Relaxed structures: Pm-3m FeNi3(100) on I222 Ag2BaSnS4(001)

4 cells of FeNi3(100) on 1 of Ag2BaSnS4(001), with [001] along [100]; the film is strained by +2.0% and −2.3% in the plane and +0.2% along its normal. The learned potential PET-MAD placed the film on the substrate, for up to three pairs of terminations. DFT then relaxed up to 6 Å on each side of the interface, with the rest of the substrate held and the rest of the film rigid, and the same atoms of each slab alone.

The interface (12 Ag, 6 Ba, 16 Fe, 48 Ni, 24 S and 6 Sn atoms), relaxed in r2SCAN+rVV10:
112
Lattice="6.8451 0 0 0 7.1502 0 0 0 50.4" pbc="T T F"
Ag 6.836 0.015 7.024
S 4.918 1.414 6.955
S 1.908 5.763 6.954
Sn 3.416 0.009 8.201
Ba 0.001 3.582 8.464
S 2.076 1.412 9.67
S 4.763 5.752 9.658
Ag 6.844 0.006 9.98
Ag 3.42 3.58 10.791
S 5.463 2.164 11.016
S 1.377 4.994 11.019
Ba 3.423 0 12.375
Sn 0 3.575 12.375
S 1.39 2.184 13.753
S 5.455 4.966 13.753
Ag 3.423 3.575 13.898
Ag 0 0 14.896
S 4.813 1.391 15.04
S 2.032 5.759 15.04
Sn 3.423 0 16.419
Ba 0 3.575 16.419
S 2.032 1.391 17.798
S 4.813 5.759 17.798
Ag 0 0 17.943
Ag 3.423 3.575 18.94
S 5.455 2.184 19.085
S 1.39 4.966 19.085
Ba 3.423 0 20.464
Sn 0 3.575 20.464
S 1.39 2.184 21.843
S 5.455 4.966 21.843
Ag 3.423 3.575 21.987
Ag 0 0 22.985
S 4.813 1.391 23.13
S 2.032 5.759 23.13
Sn 3.423 0 24.508
Ba 0 3.575 24.508
S 1.936 1.441 25.699
S 4.774 5.773 25.976
Ag 0.04 7.069 26.448
Ag 3.536 3.659 26.905
S 5.546 2.167 27.111
S 1.323 4.814 27.232
Ba 3.127 0.353 28.225
Sn 0.277 3.153 28.822
Ag 5.367 5.31 28.955
S 0.338 7.072 29.736
S 3.585 3.367 29.772
Fe 0.303 1.777 31.109
Ni 5.406 3.488 31.115
Ni 1.973 3.484 31.25
Fe 0.299 5.208 31.18
Fe 3.654 5.348 31.175
Ni 5.403 7.047 31.152
Fe 3.686 1.605 31.268
Ni 1.97 7.061 31.27
Ni 5.424 1.696 32.927
Ni 0.25 3.478 32.919
Ni 5.398 5.262 32.929
Ni 3.705 7.039 32.925
Ni 1.961 1.692 32.975
Ni 3.707 3.482 32.966
Ni 1.976 5.259 32.966
Ni 0.25 7.053 32.977
Fe 0.261 1.684 34.709
Fe 3.695 1.692 34.694
Ni 1.969 3.477 34.701
Ni 5.408 3.475 34.7
Fe 0.259 5.27 34.699
Fe 3.694 5.258 34.708
Ni 1.99 7.047 34.703
Ni 5.387 7.052 34.703
Ni 1.977 1.688 36.456
Ni 5.399 1.688 36.456
Ni 0.266 3.476 36.456
Ni 3.688 3.476 36.456
Ni 1.977 5.263 36.456
Ni 5.399 5.263 36.456
Ni 0.266 7.051 36.456
Ni 3.688 7.051 36.456
Fe 0.266 1.688 38.211
Fe 3.688 1.688 38.211
Ni 1.977 3.476 38.211
Ni 5.399 3.476 38.211
Fe 0.266 5.263 38.211
Fe 3.688 5.263 38.211
Ni 1.977 7.051 38.211
Ni 5.399 7.051 38.211
Ni 1.977 1.688 39.967
Ni 5.399 1.688 39.967
Ni 0.266 3.476 39.967
Ni 3.688 3.476 39.967
Ni 1.977 5.263 39.967
Ni 5.399 5.263 39.967
Ni 0.266 7.051 39.967
Ni 3.688 7.051 39.967
Fe 0.266 1.688 41.722
Fe 3.688 1.688 41.722
Ni 1.977 3.476 41.722
Ni 5.399 3.476 41.722
Fe 0.266 5.263 41.722
Fe 3.688 5.263 41.722
Ni 1.977 7.051 41.722
Ni 5.399 7.051 41.722
Ni 1.977 1.688 43.478
Ni 5.399 1.688 43.478
Ni 0.266 3.476 43.478
Ni 3.688 3.476 43.478
Ni 1.977 5.263 43.478
Ni 5.399 5.263 43.478
Ni 0.266 7.051 43.478
Ni 3.688 7.051 43.478

The strained slab of Pm-3m FeNi3(100) alone (16 Fe and 48 Ni atoms), relaxed in r2SCAN+rVV10:
64
Lattice="6.8451 0 0 0 7.1502 0 0 0 25.6" pbc="T T F"
Fe 0.26 1.681 6.622
Fe 3.683 1.681 6.622
Fe 0.26 5.256 6.622
Fe 3.683 5.256 6.622
Ni 1.972 3.468 6.721
Ni 5.394 3.468 6.721
Ni 1.972 7.043 6.721
Ni 5.394 7.043 6.721
Ni 1.971 1.68 8.4
Ni 5.394 1.68 8.4
Ni 0.26 3.468 8.408
Ni 3.683 3.468 8.408
Ni 1.971 5.256 8.4
Ni 5.394 5.256 8.4
Ni 0.26 7.043 8.408
Ni 3.683 7.043 8.408
Fe 0.26 1.681 10.158
Fe 3.683 1.681 10.158
Ni 1.971 3.468 10.167
Ni 5.394 3.468 10.167
Fe 0.26 5.256 10.158
Fe 3.683 5.256 10.158
Ni 1.971 7.043 10.167
Ni 5.394 7.043 10.167
Ni 1.971 1.68 11.922
Ni 5.394 1.68 11.922
Ni 0.26 3.468 11.922
Ni 3.683 3.468 11.922
Ni 1.971 5.256 11.922
Ni 5.394 5.256 11.922
Ni 0.26 7.043 11.922
Ni 3.683 7.043 11.922
Fe 0.26 1.68 13.678
Fe 3.683 1.68 13.678
Ni 1.971 3.468 13.678
Ni 5.394 3.468 13.678
Fe 0.26 5.256 13.678
Fe 3.683 5.256 13.678
Ni 1.971 7.043 13.678
Ni 5.394 7.043 13.678
Ni 1.971 1.68 15.433
Ni 5.394 1.68 15.433
Ni 0.26 3.468 15.433
Ni 3.683 3.468 15.433
Ni 1.971 5.256 15.433
Ni 5.394 5.256 15.433
Ni 0.26 7.043 15.433
Ni 3.683 7.043 15.433
Fe 0.26 1.68 17.189
Fe 3.683 1.68 17.189
Ni 1.971 3.468 17.189
Ni 5.394 3.468 17.189
Fe 0.26 5.256 17.189
Fe 3.683 5.256 17.189
Ni 1.971 7.043 17.189
Ni 5.394 7.043 17.189
Ni 1.971 1.68 18.944
Ni 5.394 1.68 18.944
Ni 0.26 3.468 18.944
Ni 3.683 3.468 18.944
Ni 1.971 5.256 18.944
Ni 5.394 5.256 18.944
Ni 0.26 7.043 18.944
Ni 3.683 7.043 18.944

The interface (12 Ag, 6 Ba, 16 Fe, 48 Ni, 24 S and 6 Sn atoms), relaxed in r2SCAN+rVV10:
112
Lattice="6.8451 0 0 0 7.1502 0 0 0 50.4" pbc="T T F"
S 4.918 1.414 7.017
S 1.908 5.763 7.016
Ag 6.836 0.015 7.086
Sn 3.416 0.009 8.263
Ba 0.001 3.582 8.526
S 2.076 1.412 9.732
S 4.763 5.752 9.72
Ag 6.844 0.006 10.043
Ag 3.42 3.58 10.853
S 5.463 2.164 11.079
S 1.377 4.994 11.081
Ba 3.423 0 12.437
Sn 0 3.575 12.437
S 1.39 2.184 13.816
S 5.455 4.966 13.816
Ag 3.423 3.575 13.96
Ag 0 0 14.958
S 4.813 1.391 15.103
S 2.032 5.759 15.103
Sn 3.423 0 16.482
Ba 0 3.575 16.482
S 2.032 1.391 17.86
S 4.813 5.759 17.86
Ag 0 0 18.005
Ag 3.423 3.575 19.003
S 5.455 2.184 19.147
S 1.39 4.966 19.147
Ba 3.423 0 20.526
Sn 0 3.575 20.526
S 1.39 2.184 21.905
S 5.455 4.966 21.905
Ag 3.423 3.575 22.05
Ag 0 0 23.047
S 4.813 1.391 23.192
S 2.032 5.759 23.192
Sn 3.423 0 24.571
Ba 0 3.575 24.571
S 1.969 1.48 25.748
S 4.771 5.78 26.051
Ag 0.055 7.086 26.458
Ag 3.517 3.606 26.918
S 5.6 2.177 27.24
S 1.318 4.817 27.282
Ba 3.067 0.372 28.314
Ag 5.175 5.275 28.902
Sn 0.217 3.279 28.995
S 3.49 3.329 29.807
S 0.161 7.035 29.774
Ni 0.118 1.628 31.075
Ni 1.785 3.396 31.095
Ni 5.27 3.405 31.061
Ni 0.118 5.199 31.058
Ni 3.523 5.19 31.093
Ni 5.218 6.983 31.083
Ni 3.531 1.611 31.191
Ni 1.847 6.982 31.181
Fe 5.26 1.621 32.833
Ni 0.101 3.414 32.845
Fe 1.817 5.185 32.829
Fe 5.243 5.194 32.817
Fe 1.81 1.621 32.855
Ni 3.534 3.418 32.892
Ni 0.094 6.98 32.885
Ni 3.548 6.97 32.85
Ni 0.105 1.622 34.618
Ni 3.535 1.617 34.611
Ni 1.815 3.408 34.615
Ni 5.245 3.409 34.612
Ni 0.108 5.194 34.61
Ni 3.532 5.198 34.617
Ni 1.823 6.98 34.611
Ni 5.239 6.98 34.618
Fe 1.82 1.619 36.362
Fe 5.242 1.619 36.362
Ni 0.108 3.407 36.362
Ni 3.531 3.407 36.362
Fe 1.82 5.194 36.362
Fe 5.242 5.194 36.362
Ni 0.108 6.982 36.362
Ni 3.531 6.982 36.362
Ni 0.108 1.619 38.117
Ni 3.531 1.619 38.117
Ni 1.82 3.407 38.117
Ni 5.242 3.407 38.117
Ni 0.108 5.194 38.117
Ni 3.531 5.194 38.117
Ni 1.82 6.982 38.117
Ni 5.242 6.982 38.117
Fe 1.82 1.619 39.873
Fe 5.242 1.619 39.873
Ni 0.108 3.407 39.873
Ni 3.531 3.407 39.873
Fe 1.82 5.194 39.873
Fe 5.242 5.194 39.873
Ni 0.108 6.982 39.873
Ni 3.531 6.982 39.873
Ni 0.108 1.619 41.628
Ni 3.531 1.619 41.628
Ni 1.82 3.407 41.628
Ni 5.242 3.407 41.628
Ni 0.108 5.194 41.628
Ni 3.531 5.194 41.628
Ni 1.82 6.982 41.628
Ni 5.242 6.982 41.628
Fe 1.82 1.619 43.384
Fe 5.242 1.619 43.384
Ni 0.108 3.407 43.384
Ni 3.531 3.407 43.384
Fe 1.82 5.194 43.384
Fe 5.242 5.194 43.384
Ni 0.108 6.982 43.384
Ni 3.531 6.982 43.384

The strained slab of Pm-3m FeNi3(100) alone (16 Fe and 48 Ni atoms), relaxed in r2SCAN+rVV10:
64
Lattice="6.8451 0 0 0 7.1502 0 0 0 25.6" pbc="T T F"
Ni 0.108 1.62 6.725
Ni 3.531 1.62 6.725
Ni 1.819 3.407 6.721
Ni 5.242 3.407 6.721
Ni 0.108 5.195 6.725
Ni 3.531 5.195 6.725
Ni 1.819 6.982 6.721
Ni 5.242 6.982 6.721
Fe 1.819 1.62 8.369
Fe 5.242 1.62 8.369
Ni 0.108 3.407 8.417
Ni 3.531 3.407 8.417
Fe 1.819 5.195 8.369
Fe 5.242 5.195 8.369
Ni 0.108 6.982 8.417
Ni 3.531 6.982 8.417
Ni 0.108 1.62 10.171
Ni 3.531 1.62 10.171
Ni 1.819 3.407 10.17
Ni 5.242 3.407 10.17
Ni 0.108 5.195 10.171
Ni 3.531 5.195 10.171
Ni 1.819 6.982 10.17
Ni 5.242 6.982 10.17
Fe 1.819 1.62 11.922
Fe 5.242 1.62 11.922
Ni 0.108 3.408 11.922
Ni 3.531 3.408 11.922
Fe 1.819 5.195 11.922
Fe 5.242 5.195 11.922
Ni 0.108 6.983 11.922
Ni 3.531 6.983 11.922
Ni 0.108 1.62 13.678
Ni 3.531 1.62 13.678
Ni 1.819 3.408 13.678
Ni 5.242 3.408 13.678
Ni 0.108 5.195 13.678
Ni 3.531 5.195 13.678
Ni 1.819 6.983 13.678
Ni 5.242 6.983 13.678
Fe 1.819 1.62 15.433
Fe 5.242 1.62 15.433
Ni 0.108 3.408 15.433
Ni 3.531 3.408 15.433
Fe 1.819 5.195 15.433
Fe 5.242 5.195 15.433
Ni 0.108 6.983 15.433
Ni 3.531 6.983 15.433
Ni 0.108 1.62 17.189
Ni 3.531 1.62 17.189
Ni 1.819 3.408 17.189
Ni 5.242 3.408 17.189
Ni 0.108 5.195 17.189
Ni 3.531 5.195 17.189
Ni 1.819 6.983 17.189
Ni 5.242 6.983 17.189
Fe 1.819 1.62 18.944
Fe 5.242 1.62 18.944
Ni 0.108 3.408 18.944
Ni 3.531 3.408 18.944
Fe 1.819 5.195 18.944
Fe 5.242 5.195 18.944
Ni 0.108 6.983 18.944
Ni 3.531 6.983 18.944
